Relaxed structures from a DFT study of C2H2 adsorbed on Rh(111) precovered with 15.9 Si per nm²

They can include metastable forms and reference structures, such as a clean host or a free molecule. Learned potentials proposed many of the starting structures, and made any amorphous part.

A slab (C2H2Rh64Si16), relaxed in rev-vdW-DF2 with the first 32 atoms held:
84
Lattice="10.7803 0 0 -5.3901 9.336 0 0 0 25" pbc="T T F"
Rh 0 1.556 6
Rh 2.695 1.556 6
Rh 5.39 1.556 6
Rh 8.085 1.556 6
Rh -1.347 3.89 6
Rh 1.347 3.89 6
Rh 4.043 3.89 6
Rh 6.738 3.89 6
Rh -2.695 6.224 6
Rh 0 6.224 6
Rh 2.695 6.224 6
Rh 5.39 6.224 6
Rh -4.043 8.558 6
Rh -1.348 8.558 6
Rh 1.348 8.558 6
Rh 4.043 8.558 6
Rh 1.347 0.778 8.2
Rh 4.043 0.778 8.2
Rh 6.738 0.778 8.2
Rh 9.433 0.778 8.2
Rh 0 3.112 8.2
Rh 2.695 3.112 8.2
Rh 5.39 3.112 8.2
Rh 8.085 3.112 8.2
Rh -1.347 5.446 8.2
Rh 1.347 5.446 8.2
Rh 4.043 5.446 8.2
Rh 6.738 5.446 8.2
Rh -2.695 7.78 8.2
Rh 0 7.78 8.2
Rh 2.695 7.78 8.2
Rh 5.39 7.78 8.2
Rh 5.383 0.001 10.367
Rh 8.082 0.002 10.357
Rh 10.771 0.007 10.36
Rh -1.355 2.348 10.379
Rh 1.342 2.332 10.358
Rh 4.041 2.335 10.367
Rh 6.733 2.34 10.367
Rh -2.697 4.682 10.387
Rh -0.011 4.674 10.373
Rh 2.694 4.674 10.358
Rh 5.39 4.674 10.359
Rh -4.042 7.001 10.376
Rh -1.361 6.996 10.387
Rh 1.331 7.001 10.379
Rh 4.032 7.006 10.36
Rh -2.701 9.333 10.358
Rh 2.703 1.554 12.644
Rh 8.081 1.558 12.622
Rh 1.377 3.873 12.586
Rh 4.049 3.884 12.644
Rh 6.719 3.888 12.628
Rh 5.363 6.233 12.607
Rh -4.064 8.576 12.607
Rh -1.355 8.576 12.627
Rh 1.344 8.559 12.623
Rh 4.029 8.566 12.634
Rh 0 1.566 12.656
Rh 5.398 1.552 12.67
Rh -1.34 3.896 12.714
Rh -0.003 6.214 12.716
Rh 2.686 6.219 12.656
Rh -2.715 6.235 12.806
Si 7.988 4.54 14.525
Si 0.194 4.554 14.543
Si 6.592 7.085 14.542
Si -1.288 7.155 14.524
Si 2.633 0.03 14.577
Si 5.418 0.002 14.604
Si 8.073 0.007 14.563
Si 10.738 0.039 14.585
Si 1.397 2.302 14.585
Si 4.083 2.31 14.615
Si 6.75 2.311 14.604
Si 9.418 2.311 14.588
Si 2.749 4.64 14.585
Si 5.336 4.706 14.577
Si 1.359 7.024 14.589
Si 3.986 7.019 14.585
C -2.288 5.21 16.207
C -1.612 6.386 16.208
H -2.505 4.654 17.127
H -1.239 6.852 17.127

A slab (C2H2Rh64Si16), relaxed in rev-vdW-DF2 with the first 32 atoms held:
84
Lattice="10.7803 0 0 -5.3901 9.336 0 0 0 25" pbc="T T F"
Rh 0 1.556 6
Rh 2.695 1.556 6
Rh 5.39 1.556 6
Rh 8.085 1.556 6
Rh -1.347 3.89 6
Rh 1.347 3.89 6
Rh 4.043 3.89 6
Rh 6.738 3.89 6
Rh -2.695 6.224 6
Rh 0 6.224 6
Rh 2.695 6.224 6
Rh 5.39 6.224 6
Rh -4.043 8.558 6
Rh -1.348 8.558 6
Rh 1.348 8.558 6
Rh 4.043 8.558 6
Rh 1.347 0.778 8.2
Rh 4.043 0.778 8.2
Rh 6.738 0.778 8.2
Rh 9.433 0.778 8.2
Rh 0 3.112 8.2
Rh 2.695 3.112 8.2
Rh 5.39 3.112 8.2
Rh 8.085 3.112 8.2
Rh -1.347 5.446 8.2
Rh 1.347 5.446 8.2
Rh 4.043 5.446 8.2
Rh 6.738 5.446 8.2
Rh -2.695 7.78 8.2
Rh 0 7.78 8.2
Rh 2.695 7.78 8.2
Rh 5.39 7.78 8.2
Rh -4.037 7.012 10.346
Rh 4.029 7.008 10.347
Rh 2.693 0.007 10.37
Rh 5.384 0.012 10.393
Rh 8.076 0.007 10.366
Rh 10.776 0.001 10.363
Rh 1.34 2.345 10.369
Rh 4.039 2.342 10.391
Rh 6.72 2.339 10.383
Rh 9.424 2.34 10.361
Rh -2.688 4.671 10.375
Rh 0.01 4.67 10.388
Rh 2.694 4.663 10.37
Rh 5.394 4.67 10.352
Rh -1.346 7.013 10.368
Rh 1.337 7.008 10.359
Rh -0.048 1.53 12.599
Rh 2.645 1.547 12.61
Rh 8.073 1.555 12.632
Rh 4.061 3.894 12.636
Rh -2.695 6.236 12.613
Rh 2.694 6.207 12.578
Rh 5.368 6.254 12.551
Rh -1.323 3.892 12.67
Rh 6.767 3.895 12.657
Rh 0.009 6.218 12.652
Rh 4.023 8.543 12.66
Rh -4.054 8.553 12.672
Rh -1.35 8.559 12.657
Rh 1.353 8.555 12.666
Rh 5.373 1.564 12.796
Rh 1.38 3.874 12.771
Si 5.458 4.8 14.423
Si 8.109 0.069 14.599
Si 3.824 1.697 14.596
Si 1.094 2.179 14.564
Si 9.275 2.377 14.606
Si 6.631 2.467 14.644
Si -2.602 4.739 14.554
Si 1.413 6.915 14.561
Si 3.933 6.885 14.604
Si 6.664 6.934 14.578
Si -1.323 6.985 14.564
Si 5.326 9.22 14.61
Si 2.897 4.399 14.652
Si 0.108 4.693 14.669
Si -2.777 9.015 14.681
Si 0.153 9.215 14.671
C 5.366 3.52 15.825
C 3.921 3.08 15.852
H 3.49 2.885 16.843
H 5.802 3.801 16.792

A slab (C2H2Rh64Si16), relaxed in rev-vdW-DF2 with the first 32 atoms held:
84
Lattice="10.7803 0 0 -5.3901 9.336 0 0 0 25" pbc="T T F"
Rh 0 1.556 6
Rh 2.695 1.556 6
Rh 5.39 1.556 6
Rh 8.085 1.556 6
Rh -1.347 3.89 6
Rh 1.347 3.89 6
Rh 4.043 3.89 6
Rh 6.738 3.89 6
Rh -2.695 6.224 6
Rh 0 6.224 6
Rh 2.695 6.224 6
Rh 5.39 6.224 6
Rh -4.043 8.558 6
Rh -1.348 8.558 6
Rh 1.348 8.558 6
Rh 4.043 8.558 6
Rh 1.347 0.778 8.2
Rh 4.043 0.778 8.2
Rh 6.738 0.778 8.2
Rh 9.433 0.778 8.2
Rh 0 3.112 8.2
Rh 2.695 3.112 8.2
Rh 5.39 3.112 8.2
Rh 8.085 3.112 8.2
Rh -1.347 5.446 8.2
Rh 1.347 5.446 8.2
Rh 4.043 5.446 8.2
Rh 6.738 5.446 8.2
Rh -2.695 7.78 8.2
Rh 0 7.78 8.2
Rh 2.695 7.78 8.2
Rh 5.39 7.78 8.2
Rh 2.688 0.005 10.364
Rh 5.388 0.002 10.362
Rh 8.082 0.002 10.359
Rh 10.777 0.002 10.359
Rh 1.341 2.348 10.38
Rh 4.031 2.334 10.359
Rh 6.728 2.34 10.366
Rh 9.429 2.336 10.359
Rh 0.004 4.675 10.378
Rh 2.685 4.674 10.389
Rh 5.384 4.678 10.359
Rh 8.083 4.669 10.362
Rh -1.351 7.004 10.372
Rh 1.343 6.995 10.378
Rh 4.027 7.001 10.38
Rh 6.73 7.006 10.364
Rh -0.006 1.556 12.625
Rh 2.686 1.554 12.646
Rh 8.088 1.554 12.641
Rh -1.345 3.879 12.613
Rh 4.102 3.856 12.589
Rh -2.705 6.223 12.638
Rh 5.388 6.233 12.646
Rh -4.046 8.56 12.639
Rh -1.351 8.567 12.638
Rh 1.358 8.561 12.613
Rh 4.04 8.564 12.625
Rh 5.402 1.537 12.659
Rh 6.76 3.889 12.659
Rh -0.017 6.234 12.681
Rh 1.361 3.895 12.763
Rh 2.698 6.21 12.764
Si 2.993 4.496 14.483
Si 2.666 0.015 14.583
Si 8.078 0.018 14.586
Si 10.774 0.004 14.569
Si 4.085 2.176 14.59
Si 1.261 2.301 14.589
Si 6.738 2.334 14.596
Si 9.413 2.331 14.586
Si -2.605 4.665 14.593
Si -0.035 4.698 14.56
Si 5.548 4.71 14.589
Si 1.303 7.017 14.56
Si 6.71 7.021 14.583
Si -1.433 7.051 14.551
Si 4.029 7.094 14.589
Si 0.048 9.259 14.592
C 1.099 5.59 15.977
C 2.312 4.889 16.126
H 0.541 5.911 16.866
H 2.761 4.627 17.086

A slab (C2H2Rh64Si16), relaxed in rev-vdW-DF2 with the first 32 atoms held:
84
Lattice="10.7803 0 0 -5.3901 9.336 0 0 0 25" pbc="T T F"
Rh 0 1.556 6
Rh 2.695 1.556 6
Rh 5.39 1.556 6
Rh 8.085 1.556 6
Rh -1.347 3.89 6
Rh 1.347 3.89 6
Rh 4.043 3.89 6
Rh 6.738 3.89 6
Rh -2.695 6.224 6
Rh 0 6.224 6
Rh 2.695 6.224 6
Rh 5.39 6.224 6
Rh -4.043 8.558 6
Rh -1.348 8.558 6
Rh 1.348 8.558 6
Rh 4.043 8.558 6
Rh 1.347 0.778 8.2
Rh 4.043 0.778 8.2
Rh 6.738 0.778 8.2
Rh 9.433 0.778 8.2
Rh 0 3.112 8.2
Rh 2.695 3.112 8.2
Rh 5.39 3.112 8.2
Rh 8.085 3.112 8.2
Rh -1.347 5.446 8.2
Rh 1.347 5.446 8.2
Rh 4.043 5.446 8.2
Rh 6.738 5.446 8.2
Rh -2.695 7.78 8.2
Rh 0 7.78 8.2
Rh 2.695 7.78 8.2
Rh 5.39 7.78 8.2
Rh 5.389 0.007 10.349
Rh 0.001 0.015 10.379
Rh 8.083 0.003 10.365
Rh -1.345 2.335 10.394
Rh 1.341 2.333 10.391
Rh 4.029 2.339 10.37
Rh 6.74 2.34 10.357
Rh -0.002 4.665 10.374
Rh 2.696 4.67 10.375
Rh 5.374 4.66 10.384
Rh 8.087 4.659 10.369
Rh -1.354 6.993 10.35
Rh 1.339 7.003 10.364
Rh 4.04 7.006 10.359
Rh 6.726 6.996 10.373
Rh -2.708 9.332 10.354
Rh 2.687 1.548 12.621
Rh 5.374 1.567 12.571
Rh 1.356 3.931 12.619
Rh 6.725 3.885 12.643
Rh -2.69 6.218 12.612
Rh 2.692 6.274 12.614
Rh -1.312 8.569 12.568
Rh 4.053 8.564 12.611
Rh 8.076 1.555 12.659
Rh -1.346 3.895 12.682
Rh -0.001 6.237 12.673
Rh 5.383 6.203 12.656
Rh -4.05 8.538 12.659
Rh 1.342 8.584 12.664
Rh 0.009 1.562 12.797
Rh 4.013 3.87 12.774
Si -2.623 9.257 14.424
Si 6.614 2.333 14.548
Si 0.156 0.009 14.632
Si 5.319 0.193 14.613
Si 0.825 2.864 14.614
Si 8.047 4.655 14.56
Si 2.686 4.937 14.566
Si 6.735 6.899 14.553
Si -1.409 7.115 14.562
Si 1.298 7.119 14.603
Si 4.147 7.094 14.593
Si 2.773 9.263 14.577
Si 9.205 2.249 14.687
Si 3.635 2.325 14.671
Si 5.372 4.584 14.662
Si -0.244 4.961 14.717
C 1.668 0.602 15.826
C 1.979 2.078 15.861
H 1.703 0.078 16.791
H 2.026 2.543 16.855

A slab (Rh64Si16), relaxed in rev-vdW-DF2 with the first 32 atoms held:
80
Lattice="10.7803 0 0 -5.3901 9.336 0 0 0 25" pbc="T T F"
Rh 0 1.556 6
Rh 2.695 1.556 6
Rh 5.39 1.556 6
Rh 8.085 1.556 6
Rh -1.347 3.89 6
Rh 1.347 3.89 6
Rh 4.043 3.89 6
Rh 6.738 3.89 6
Rh -2.695 6.224 6
Rh 0 6.224 6
Rh 2.695 6.224 6
Rh 5.39 6.224 6
Rh -4.043 8.558 6
Rh -1.348 8.558 6
Rh 1.348 8.558 6
Rh 4.043 8.558 6
Rh 1.347 0.778 8.2
Rh 4.043 0.778 8.2
Rh 6.738 0.778 8.2
Rh 9.433 0.778 8.2
Rh 0 3.112 8.2
Rh 2.695 3.112 8.2
Rh 5.39 3.112 8.2
Rh 8.085 3.112 8.2
Rh -1.347 5.446 8.2
Rh 1.347 5.446 8.2
Rh 4.043 5.446 8.2
Rh 6.738 5.446 8.2
Rh -2.695 7.78 8.2
Rh 0 7.78 8.2
Rh 2.695 7.78 8.2
Rh 5.39 7.78 8.2
Rh 2.688 0.004 10.369
Rh 5.383 0.004 10.369
Rh 8.078 0.004 10.368
Rh 10.773 0.004 10.369
Rh 1.341 2.338 10.369
Rh 4.036 2.338 10.369
Rh 6.731 2.338 10.369
Rh 9.426 2.338 10.369
Rh -0.007 4.672 10.369
Rh 2.688 4.672 10.369
Rh 5.383 4.672 10.368
Rh 8.078 4.672 10.369
Rh -1.354 7.006 10.369
Rh 1.341 7.006 10.369
Rh 4.036 7.006 10.369
Rh 6.731 7.006 10.369
Rh -0.004 1.559 12.646
Rh 2.691 1.559 12.646
Rh 5.386 1.559 12.646
Rh 8.081 1.559 12.646
Rh -1.352 3.893 12.646
Rh 1.343 3.893 12.646
Rh 4.038 3.893 12.646
Rh 6.733 3.893 12.646
Rh -2.7 6.227 12.646
Rh -0.005 6.227 12.646
Rh 2.69 6.227 12.646
Rh 5.386 6.227 12.646
Rh -4.047 8.561 12.646
Rh -1.352 8.561 12.646
Rh 1.343 8.561 12.646
Rh 4.038 8.561 12.646
Si 2.692 0.002 14.58
Si 5.386 0.002 14.58
Si 8.082 0.002 14.58
Si 10.777 0.002 14.58
Si 1.345 2.336 14.58
Si 4.039 2.336 14.581
Si 6.735 2.336 14.581
Si 9.43 2.336 14.58
Si -0.003 4.669 14.58
Si 2.691 4.67 14.581
Si 5.387 4.67 14.58
Si 8.082 4.67 14.58
Si -1.35 7.004 14.581
Si 1.344 7.004 14.58
Si 4.04 7.004 14.58
Si 6.735 7.005 14.58
